Relaxed surfaces of IrCo3 (P21/m)

Miller indices refer to the conventional cell with roughly a = 4.4 Å, b = 2.6 Å, c = 8.2 Å, beta = 89.4°. A slab's termination, or an adsorbate's site, needn't be the most stable one. Unless it was free, the lattice is the bulk crystal's, which may come from another functional.

A (001) slab (12 Co and 4 Ir atoms, net moment 22.2 μB), relaxed in RPBE:
16
Lattice="2.6376 0 0 0 4.4674 0 0 0 28.7948" pbc="T T F"
Ir 0.659 0.365 7.179
Co 1.978 2.598 7.216
Co 0.659 1.903 9.211
Co 1.978 4.091 9.229
Co 0.659 0.377 11.22
Co 1.978 2.564 11.24
Co 0.659 1.875 13.313
Ir 1.978 4.093 13.303
Ir 0.659 0.375 15.492
Co 1.978 2.592 15.482
Co 0.659 1.904 17.555
Co 1.978 4.09 17.574
Co 0.659 0.377 19.566
Co 1.978 2.565 19.584
Co 0.659 1.869 21.579
Ir 1.978 4.102 21.616

A (001) slab with O added as an adsorbate (48 Co, 16 Ir and 1 O atoms, net moment 87.8 μB), relaxed in RPBE with the first 32 atoms held:
65
Lattice="5.2752 4.4674 0 -5.2752 4.4674 0 0 0 28.7948" pbc="T T F"
Ir -4.616 4.833 5.929
Ir -1.978 4.833 5.929
Ir 0.659 4.833 5.929
Ir 3.297 4.833 5.929
Co -0.659 2.598 5.966
Co 1.978 2.598 5.966
Co -0.659 7.066 5.966
Co 1.978 7.066 5.966
Co -1.978 1.903 7.961
Co 0.659 1.903 7.961
Co -3.297 4.091 7.979
Co -0.659 4.091 7.979
Co 1.978 4.091 7.979
Co 4.616 4.091 7.979
Co -1.978 6.37 7.961
Co 0.659 6.37 7.961
Co -0.659 2.564 9.99
Co 1.978 2.564 9.99
Co -4.616 4.845 9.97
Co -1.978 4.845 9.97
Co 0.659 4.845 9.97
Co 3.297 4.845 9.97
Co -0.659 7.031 9.99
Co 1.978 7.031 9.99
Co -1.978 1.875 12.063
Co 0.659 1.875 12.063
Ir -3.297 4.093 12.053
Ir -0.659 4.093 12.053
Ir 1.978 4.093 12.053
Ir 4.616 4.093 12.053
Co -1.978 6.343 12.063
Co 0.659 6.343 12.063
Co -0.661 2.589 14.23
Co 1.98 2.589 14.23
Ir -4.616 4.839 14.241
Ir -1.979 4.843 14.241
Ir 0.659 4.838 14.24
Ir 3.297 4.843 14.241
Co -0.659 7.058 14.228
Co 1.978 7.058 14.228
Co -1.987 1.901 16.314
Co 0.659 1.9 16.3
Co -3.301 4.092 16.326
Co -0.665 4.083 16.322
Co 1.984 4.083 16.322
Co 4.62 4.092 16.326
Co -1.969 6.369 16.314
Co 0.659 6.37 16.3
Co -0.652 2.549 18.324
Co 1.97 2.549 18.324
Co -4.616 4.839 18.299
Co -1.987 4.844 18.307
Co 0.659 4.844 18.281
Co 3.306 4.844 18.307
Co -0.645 7.058 18.338
Co 1.964 7.058 18.338
Co -2.032 1.895 20.289
Ir -0.663 4.088 20.327
Ir 1.982 4.088 20.327
Co 0.659 6.288 20.296
Co -1.924 6.362 20.289
Co 0.659 1.928 20.434
Ir -3.225 4.087 20.438
Ir 4.544 4.087 20.438
O -4.616 4.907 21.613

A (001) slab with O added as an adsorbate (48 Co, 16 Ir and 1 O atoms, net moment 88.4 μB), relaxed in RPBE with the first 32 atoms held:
65
Lattice="5.2752 4.4674 0 -5.2752 4.4674 0 0 0 28.7948" pbc="T T F"
Ir -4.616 4.833 5.929
Ir -1.978 4.833 5.929
Ir 0.659 4.833 5.929
Ir 3.297 4.833 5.929
Co -0.659 2.598 5.966
Co 1.978 2.598 5.966
Co -0.659 7.066 5.966
Co 1.978 7.066 5.966
Co -1.978 1.903 7.961
Co 0.659 1.903 7.961
Co -3.297 4.091 7.979
Co -0.659 4.091 7.979
Co 1.978 4.091 7.979
Co 4.616 4.091 7.979
Co -1.978 6.37 7.961
Co 0.659 6.37 7.961
Co -0.659 2.564 9.99
Co 1.978 2.564 9.99
Co -4.616 4.845 9.97
Co -1.978 4.845 9.97
Co 0.659 4.845 9.97
Co 3.297 4.845 9.97
Co -0.659 7.031 9.99
Co 1.978 7.031 9.99
Co -1.978 1.875 12.063
Co 0.659 1.875 12.063
Ir -3.297 4.093 12.053
Ir -0.659 4.093 12.053
Ir 1.978 4.093 12.053
Ir 4.616 4.093 12.053
Co -1.978 6.343 12.063
Co 0.659 6.343 12.063
Co -0.659 2.586 14.229
Co 1.979 2.585 14.23
Ir -4.614 4.836 14.244
Ir -1.978 4.832 14.244
Ir 0.657 4.836 14.244
Ir 3.297 4.84 14.241
Co -0.66 7.052 14.23
Co 1.978 7.053 14.229
Co -1.978 1.899 16.319
Co 0.644 1.896 16.315
Co -3.295 4.082 16.338
Co -0.661 4.082 16.338
Co 1.982 4.077 16.318
Co 4.612 4.077 16.318
Co -1.978 6.349 16.305
Co 0.675 6.364 16.315
Co 1.98 2.557 18.303
Co -4.606 4.828 18.289
Co -1.978 4.824 18.349
Co 0.649 4.828 18.289
Co 3.297 4.849 18.284
Co -0.662 7.025 18.303
Co -0.661 2.566 18.368
Co 1.98 7.033 18.368
Co 0.729 1.824 20.291
Ir 1.969 4.098 20.313
Ir 4.625 4.098 20.313
Co 0.59 6.292 20.291
Co -1.978 6.355 20.301
Co -1.978 1.809 20.473
Ir -3.355 4.081 20.483
Ir -0.601 4.081 20.483
O -1.978 3.256 21.702

A (001) slab with O added as an adsorbate (48 Co, 16 Ir and 1 O atoms, net moment 89 μB), relaxed in RPBE with the first 32 atoms held:
65
Lattice="5.2752 4.4674 0 -5.2752 4.4674 0 0 0 28.7948" pbc="T T F"
Ir -4.616 4.833 5.929
Ir -1.978 4.833 5.929
Ir 0.659 4.833 5.929
Ir 3.297 4.833 5.929
Co -0.659 2.598 5.966
Co 1.978 2.598 5.966
Co -0.659 7.066 5.966
Co 1.978 7.066 5.966
Co -1.978 1.903 7.961
Co 0.659 1.903 7.961
Co -3.297 4.091 7.979
Co -0.659 4.091 7.979
Co 1.978 4.091 7.979
Co 4.616 4.091 7.979
Co -1.978 6.37 7.961
Co 0.659 6.37 7.961
Co -0.659 2.564 9.99
Co 1.978 2.564 9.99
Co -4.616 4.845 9.97
Co -1.978 4.845 9.97
Co 0.659 4.845 9.97
Co 3.297 4.845 9.97
Co -0.659 7.031 9.99
Co 1.978 7.031 9.99
Co -1.978 1.875 12.063
Co 0.659 1.875 12.063
Ir -3.297 4.093 12.053
Ir -0.659 4.093 12.053
Ir 1.978 4.093 12.053
Ir 4.616 4.093 12.053
Co -1.978 6.343 12.063
Co 0.659 6.343 12.063
Co -0.659 2.593 14.238
Co 1.978 2.593 14.23
Ir -4.616 4.842 14.243
Ir -1.979 4.842 14.243
Ir 0.66 4.842 14.243
Ir 3.297 4.842 14.243
Co -0.659 7.059 14.228
Co 1.978 7.06 14.23
Co -1.975 1.91 16.309
Co 0.657 1.91 16.309
Co -3.299 4.091 16.332
Co -0.659 4.097 16.328
Co 1.981 4.091 16.332
Co 4.616 4.089 16.323
Co -1.984 6.372 16.308
Co 0.665 6.372 16.308
Co -0.659 2.592 18.33
Co 1.965 2.568 18.339
Co -1.972 4.848 18.317
Co 0.653 4.848 18.317
Co -4.635 4.869 18.311
Co 3.317 4.869 18.311
Co -0.659 7.027 18.313
Co 1.992 7.036 18.339
Ir 4.616 4.045 20.347
Ir -3.335 4.139 20.324
Ir 2.016 4.139 20.324
Co -1.988 6.335 20.318
Co 0.669 6.335 20.318
Co -2.011 1.849 20.437
Co 0.693 1.849 20.437
Ir -0.659 4.187 20.437
O -0.659 2.564 21.572
